Relaxed structures: I41/amd YSi2(001) on Pm-3m ErMg(100)

9 cells of YSi2(001) on 10 of ErMg(100), with [100] along [013]; the film is strained by +0.0% and +0.0% in the plane and +0.2% along its normal. The learned potential PET-MAD placed the film on the substrate, for up to three pairs of terminations. DFT then relaxed up to 6 Å on each side of the interface, with the rest of the substrate held and the rest of the film rigid, and the same atoms of each slab alone.

The interface (40 Er, 40 Mg, 72 Si and 36 Y atoms), relaxed in r2SCAN+rVV10:
188
Lattice="3.7485 11.2456 0 -11.2456 3.7485 0 0 0 43.2" pbc="T T F"
Mg -5.623 1.875 7.351
Mg -1.874 1.875 7.351
Mg -9.371 5.623 7.351
Mg -5.623 5.623 7.351
Mg -1.874 5.623 7.351
Mg 1.874 5.623 7.351
Mg -5.623 9.372 7.351
Mg -1.874 9.372 7.351
Mg 1.874 9.372 7.351
Mg -5.623 13.12 7.351
Er -0.002 0 9.336
Er -7.499 3.749 9.336
Er -3.75 3.749 9.336
Er -0.002 3.749 9.336
Er -7.499 7.497 9.336
Er -3.75 7.497 9.336
Er -0.002 7.497 9.336
Er -7.499 11.246 9.336
Er -3.75 11.246 9.336
Er -0.002 11.246 9.336
Mg -5.621 1.874 11.277
Mg -1.873 1.874 11.277
Mg -9.37 5.622 11.277
Mg -5.621 5.622 11.277
Mg -1.873 5.622 11.277
Mg -9.37 9.371 11.277
Mg -5.621 9.371 11.277
Mg -1.873 9.371 11.277
Mg 1.876 9.371 11.277
Mg -5.621 13.12 11.277
Er 0 0 13.181
Er -7.497 3.748 13.181
Er -3.749 3.748 13.181
Er 0 3.748 13.181
Er -7.497 7.497 13.181
Er -3.749 7.497 13.181
Er 0 7.497 13.181
Er -7.497 11.246 13.181
Er -3.748 11.246 13.181
Er 0 11.246 13.181
Mg -5.623 1.874 15.055
Mg -1.874 1.874 15.055
Mg -9.371 5.623 15.055
Mg -5.623 5.623 15.055
Mg -1.874 5.623 15.055
Mg 1.874 5.623 15.055
Mg -5.623 9.371 15.055
Mg -1.874 9.371 15.055
Mg 1.874 9.371 15.055
Mg -5.623 13.12 15.055
Er -7.55 7.478 16.815
Er -3.737 7.461 16.905
Er 0.045 7.487 16.852
Er -0.056 11.271 16.886
Er -0.008 0.04 16.984
Er -0.065 3.674 16.98
Er -7.432 3.765 16.955
Er -3.74 3.83 16.979
Er -7.439 11.282 16.996
Er -3.749 11.257 17.019
Mg -9.378 9.284 18.684
Mg -1.812 9.269 18.663
Mg 1.847 9.401 18.714
Mg -2.162 1.762 18.927
Mg -9.301 5.549 18.923
Mg -1.68 5.732 18.869
Mg -5.675 9.203 18.889
Mg -5.814 5.874 18.955
Mg -5.504 13.306 19.011
Mg -5.565 2.01 19.053
Er 0.458 7.364 20.734
Er -0.248 3.304 20.831
Er -3.734 4.319 20.778
Er -0.245 10.835 20.823
Er -3.755 11.17 20.784
Er -7.388 11.298 20.824
Er 3.454 11.068 20.969
Er -8.181 7.74 21.147
Er -3.152 7.784 21.055
Er -7.448 4.037 21.296
Si -5.633 6.52 21.639
Si -5.765 9.022 21.591
Si -2.564 1.871 21.761
Si -5.458 13.147 21.784
Si -1.46 5.697 21.904
Si -5.117 2.178 21.97
Si 1.862 9.025 22.543
Si 0.797 5.163 22.638
Si -2.11 9.889 22.748
Si -0.752 1.437 23.231
Y -1.967 3.866 24.131
Y -9.598 6.409 24.12
Y -0.716 7.635 24.1
Y -8.304 10.171 24.138
Y 0.477 11.339 24.105
Y -3.267 12.568 24.07
Y -5.706 5.101 24.186
Y -4.504 8.856 24.177
Y -7.046 13.853 24.162
Si -8.283 3.904 24.857
Si -7.06 7.623 24.942
Si -4.473 2.6 24.95
Si -3.235 6.353 25.017
Si -5.774 11.351 25.017
Si 0.469 5.099 25.148
Si 1.734 8.921 25.094
Si -2.016 10.116 25.136
Si -0.196 3.061 26.294
Si -3.868 4.475 26.331
Si -7.644 5.747 26.295
Si 1.101 7.024 26.332
Si -2.633 8.2 26.331
Si -6.414 9.466 26.312
Si 2.403 10.935 26.281
Si -1.394 12.022 26.32
Si -5.118 13.262 26.291
Y -6.387 3.233 27.451
Y -10.111 4.473 27.549
Y -1.396 5.74 27.54
Y -5.14 6.991 27.518
Y -8.9 8.241 27.505
Y -0.149 9.502 27.532
Y -3.903 10.737 27.523
Y -7.631 11.99 27.511
Y -2.684 1.999 27.565
Si -0.149 3.239 28.645
Si -3.897 4.489 28.645
Si -7.646 5.738 28.645
Si 1.101 6.988 28.645
Si -2.648 8.237 28.645
Si -6.396 9.487 28.645
Si 2.35 10.736 28.645
Si -1.398 11.986 28.645
Si -5.147 13.236 28.645
Si -2.022 3.868 29.902
Si -5.771 5.117 29.902
Si -9.519 6.367 29.902
Si -0.773 7.617 29.902
Si -4.521 8.866 29.902
Si -8.27 10.116 29.902
Si 0.477 11.365 29.902
Si -3.272 12.615 29.902
Si -7.02 13.864 29.902
Y -0.774 1.368 31.018
Y -4.522 2.617 31.018
Y -8.271 3.867 31.018
Y 0.476 5.116 31.018
Y -3.273 6.366 31.018
Y -7.021 7.615 31.018
Y 1.725 8.865 31.018
Y -2.023 10.114 31.018
Y -5.772 11.364 31.018
Si -2.02 3.863 32.211
Si -5.768 5.112 32.211
Si -9.517 6.362 32.211
Si -0.77 7.612 32.211
Si -4.519 8.861 32.211
Si -8.267 10.111 32.211
Si 0.479 11.36 32.211
Si -3.269 12.61 32.211
Si -7.018 13.859 32.211
Si -2.653 1.991 33.461
Si -6.402 3.24 33.461
Si -10.15 4.49 33.461
Si -1.404 5.739 33.461
Si -5.152 6.989 33.461
Si -8.901 8.238 33.461
Si -0.154 9.488 33.461
Si -3.903 10.737 33.461
Si -7.651 11.987 33.461
Y -0.15 3.238 34.655
Y -3.898 4.488 34.655
Y -7.647 5.737 34.655
Y 1.099 6.987 34.655
Y -2.649 8.236 34.655
Y -6.398 9.486 34.655
Y 2.349 10.735 34.655
Y -1.4 11.985 34.655
Y -5.148 13.234 34.655
Si -2.651 1.985 35.748
Si -6.399 3.234 35.748
Si -10.148 4.484 35.748
Si -1.401 5.733 35.748
Si -5.15 6.983 35.748
Si -8.898 8.232 35.748
Si -0.152 9.482 35.748
Si -3.9 10.731 35.748
Si -7.649 11.981 35.748

The strained slab of I41/amd YSi2(001) alone (72 Si and 36 Y atoms), relaxed in r2SCAN+rVV10:
108
Lattice="3.7485 11.2456 0 -11.2456 3.7485 0 0 0 28" pbc="T T F"
Si -6.33 9.518 7.012
Si -2.479 2.224 7.062
Si -0.355 3.329 7.092
Si -6.927 7.581 8.141
Si -5.782 11.482 8.112
Si -4.495 2.814 8.195
Si -2.004 10.094 8.247
Si -0.664 1.297 8.335
Si 0.382 5.206 8.32
Si 1.734 8.921 8.275
Y -9.511 6.463 9.331
Y -8.313 10.123 9.319
Y -0.716 7.669 9.434
Y -4.52 8.963 9.435
Y 0.493 11.414 9.351
Y -3.195 12.59 9.376
Y -2.018 3.909 9.543
Y -5.747 5.186 9.479
Y -7.06 13.874 9.472
Si -8.256 3.914 10.221
Si -3.275 6.436 10.328
Si -4.489 2.674 10.531
Si -7.044 7.67 10.495
Si 1.729 8.898 10.547
Si -1.982 10.123 10.523
Si -5.77 11.408 10.472
Si -0.689 1.663 10.735
Si 0.409 4.902 10.724
Si -7.718 5.75 11.613
Si -5.092 13.332 11.625
Si -3.848 4.595 11.697
Si 1.097 6.94 11.672
Si -2.671 8.239 11.691
Si -6.415 9.54 11.665
Si 2.364 10.85 11.687
Si -1.384 12.025 11.698
Y -6.399 3.311 12.832
Y -2.664 2.051 12.926
Y -10.102 4.514 12.877
Y -1.396 5.785 12.925
Y -5.177 7.038 12.861
Y -8.867 8.261 12.919
Y -0.146 9.518 12.905
Y -3.903 10.787 12.885
Y -7.623 12.023 12.873
Si -0.143 3.282 13.984
Si -3.892 4.532 13.984
Si -7.64 5.781 13.984
Si 1.106 7.031 13.984
Si -2.642 8.28 13.984
Si -6.391 9.53 13.984
Si 2.356 10.779 13.984
Si -1.393 12.029 13.984
Si -5.141 13.278 13.984
Si -2.017 3.911 15.241
Si -5.765 5.16 15.241
Si -9.514 6.41 15.241
Si -0.767 7.659 15.241
Si -4.516 8.909 15.241
Si -8.264 10.158 15.241
Si 0.482 11.408 15.241
Si -3.266 12.657 15.241
Si -7.015 13.907 15.241
Y -0.768 1.411 16.357
Y -4.517 2.66 16.357
Y -8.265 3.91 16.357
Y 0.481 5.159 16.357
Y -3.267 6.409 16.357
Y -7.016 7.658 16.357
Y 1.731 8.908 16.357
Y -2.018 10.157 16.357
Y -5.766 11.407 16.357
Si -2.014 3.906 17.55
Si -5.763 5.155 17.55
Si -9.511 6.405 17.55
Si -0.765 7.654 17.55
Si -4.513 8.904 17.55
Si -8.262 10.153 17.55
Si 0.485 11.403 17.55
Si -3.264 12.652 17.55
Si -7.012 13.902 17.55
Si -2.648 2.034 18.8
Si -6.396 3.283 18.8
Si -10.145 4.532 18.8
Si -1.398 5.782 18.8
Si -5.147 7.031 18.8
Si -8.895 8.281 18.8
Si -0.149 9.53 18.8
Si -3.897 10.78 18.8
Si -7.646 12.03 18.8
Y -0.145 3.281 19.994
Y -3.893 4.53 19.994
Y -7.641 5.78 19.994
Y 1.105 7.03 19.994
Y -2.643 8.279 19.994
Y -6.392 9.529 19.994
Y 2.354 10.778 19.994
Y -1.394 12.028 19.994
Y -5.143 13.277 19.994
Si -2.645 2.028 21.087
Si -6.394 3.277 21.087
Si -10.142 4.527 21.087
Si -1.396 5.776 21.087
Si -5.144 7.026 21.087
Si -8.893 8.275 21.087
Si -0.146 9.525 21.087
Si -3.895 10.774 21.087
Si -7.643 12.024 21.087

The interface (40 Er, 40 Mg, 72 Si and 36 Y atoms), relaxed in r2SCAN+rVV10:
188
Lattice="3.7485 11.2456 0 -11.2456 3.7485 0 0 0 43.2" pbc="T T F"
Er -0.003 0.002 7.573
Er -7.5 3.751 7.573
Er -3.752 3.751 7.573
Er -0.003 3.751 7.573
Er -7.5 7.499 7.573
Er -3.752 7.499 7.573
Er -0.003 7.499 7.573
Er -7.5 11.248 7.573
Er -3.752 11.248 7.573
Er -0.003 11.248 7.573
Mg -5.623 1.878 9.442
Mg -1.875 1.878 9.442
Mg -9.372 5.626 9.442
Mg -5.623 5.626 9.442
Mg -1.875 5.626 9.442
Mg 1.873 5.626 9.442
Mg -5.623 9.375 9.442
Mg -1.875 9.375 9.442
Mg 1.873 9.375 9.442
Mg -5.623 13.123 9.442
Er -0.006 0.002 11.369
Er -7.503 3.75 11.369
Er -3.754 3.75 11.369
Er -0.006 3.75 11.369
Er -7.503 7.499 11.369
Er -3.754 7.499 11.369
Er -0.006 7.499 11.369
Er -7.503 11.247 11.369
Er -3.754 11.247 11.369
Er -0.006 11.247 11.369
Mg -5.623 1.874 13.301
Mg -1.874 1.874 13.301
Mg -9.371 5.623 13.301
Mg -5.623 5.623 13.301
Mg -1.874 5.623 13.301
Mg 1.874 5.623 13.301
Mg -5.623 9.371 13.301
Mg -1.874 9.371 13.301
Mg 1.874 9.371 13.301
Mg -5.623 13.12 13.301
Er 0 0 15.176
Er -7.497 3.748 15.176
Er -3.749 3.748 15.176
Er 0 3.748 15.176
Er -7.497 7.497 15.176
Er -3.749 7.497 15.176
Er 0 7.497 15.176
Er -7.497 11.246 15.176
Er -3.748 11.246 15.176
Er 0 11.246 15.176
Mg -5.564 13.216 16.939
Mg -1.879 1.945 17.039
Mg -5.646 1.958 16.96
Mg -1.75 9.225 17.089
Mg -5.868 9.281 17.088
Mg -9.271 9.402 17.113
Mg 1.706 9.371 17.07
Mg -9.047 5.474 17.226
Mg -5.813 5.474 17.291
Mg -1.793 5.629 17.288
Er -3.789 11.131 18.483
Er -7.55 11.498 18.718
Er 0.296 3.627 18.763
Er -11.19 3.767 18.834
Er -3.952 7.488 18.812
Er -0.073 11.392 18.766
Er -3.801 3.427 19.32
Er -7.429 3.122 19.362
Mg 0.942 6.463 19.914
Er -7.509 8.61 20.369
Er -1.303 8.641 20.523
Mg -9.122 5.349 20.721
Mg -1.81 5.413 20.827
Mg -5.986 5.754 20.799
Mg 1.783 9.813 20.894
Mg -5.811 12.505 21.028
Mg -1.115 2.385 21.061
Mg -4.644 9.715 21.065
Mg -2.312 11.467 21.189
Si 0.258 12.384 21.443
Si 1.307 3.967 21.509
Si -8.36 11.161 21.51
Si -3.521 7.364 21.638
Mg -5.496 2.847 21.986
Si 0.711 7.919 22.436
Si -8.896 3.25 22.553
Si -7.894 6.873 22.645
Si -4.149 5.314 22.704
Si -6.537 10.467 22.771
Si 2.226 11.703 22.772
Si -0.475 4.378 22.937
Si -2.824 9.335 23.014
Y -5.399 7.983 23.829
Y -0.307 10.564 23.841
Y -2.852 3.023 23.897
Y -10.376 5.606 23.858
Y -9.149 9.362 23.872
Y -4.206 11.843 23.906
Y -7.847 13.032 23.887
Y -1.636 6.788 23.96
Y -6.703 4.517 24.092
Si -1.678 13.053 24.73
Si -9.161 3.1 24.895
Si 0.833 8.1 24.876
Si -4.105 5.63 25.069
Si -7.86 7.106 25.103
Si -1.548 0.781 25.152
Si -6.661 10.303 25.162
Si -0.465 4.032 25.27
Si -3.468 7.728 26.042
Si -2.314 11.048 26.007
Si -4.721 3.626 26.107
Si -8.594 5.058 26.113
Si 0.286 6.137 26.117
Si 1.522 9.981 26.103
Si -6.021 12.418 26.091
Y -3.536 1.188 27.321
Y -7.26 2.467 27.268
Y -10.999 3.701 27.338
Y -6.009 6.221 27.342
Y -0.983 8.708 27.313
Y -8.505 11.222 27.327
Y -2.26 4.991 27.359
Y -9.752 7.474 27.409
Y -4.755 9.986 27.395
Si -1.01 2.469 28.404
Si -4.758 3.719 28.404
Si -8.507 4.968 28.404
Si 0.24 6.218 28.404
Si -3.509 7.467 28.404
Si -7.257 8.717 28.404
Si 1.489 9.966 28.404
Si -2.259 11.216 28.404
Si -6.008 12.465 28.404
Si -2.883 3.098 29.661
Si -6.632 4.347 29.661
Si -10.38 5.597 29.661
Si -1.634 6.846 29.661
Si -5.382 8.096 29.661
Si -9.131 9.345 29.661
Si -0.384 10.595 29.661
Si -4.133 11.844 29.661
Si -7.881 13.094 29.661
Y -1.635 0.598 30.777
Y -5.383 1.847 30.777
Y -9.132 3.096 30.777
Y -0.385 4.346 30.777
Y -4.134 5.596 30.777
Y -7.883 6.845 30.777
Y 0.864 8.095 30.777
Y -2.884 9.344 30.777
Y -6.633 10.594 30.777
Si -2.881 3.093 31.97
Si -6.629 4.342 31.97
Si -10.378 5.592 31.97
Si -1.631 6.841 31.97
Si -5.38 8.091 31.97
Si -9.128 9.34 31.97
Si -0.382 10.59 31.97
Si -4.13 11.839 31.97
Si -7.879 13.089 31.97
Si -3.514 1.22 33.219
Si -7.263 2.47 33.219
Si -11.011 3.719 33.219
Si -2.265 4.969 33.219
Si -6.013 6.218 33.219
Si -9.762 7.468 33.219
Si -1.015 8.717 33.219
Si -4.764 9.967 33.219
Si -8.512 11.216 33.219
Y -1.011 2.468 34.413
Y -4.76 3.717 34.413
Y -8.508 4.967 34.413
Y 0.238 6.216 34.413
Y -3.51 7.466 34.413
Y -7.259 8.715 34.413
Y 1.488 9.965 34.413
Y -2.261 11.214 34.413
Y -6.009 12.464 34.413
Si -3.512 1.214 35.507
Si -7.26 2.464 35.507
Si -11.009 3.713 35.507
Si -2.262 4.963 35.507
Si -6.011 6.213 35.507
Si -9.759 7.462 35.507
Si -1.013 8.712 35.507
Si -4.761 9.961 35.507
Si -8.51 11.211 35.507
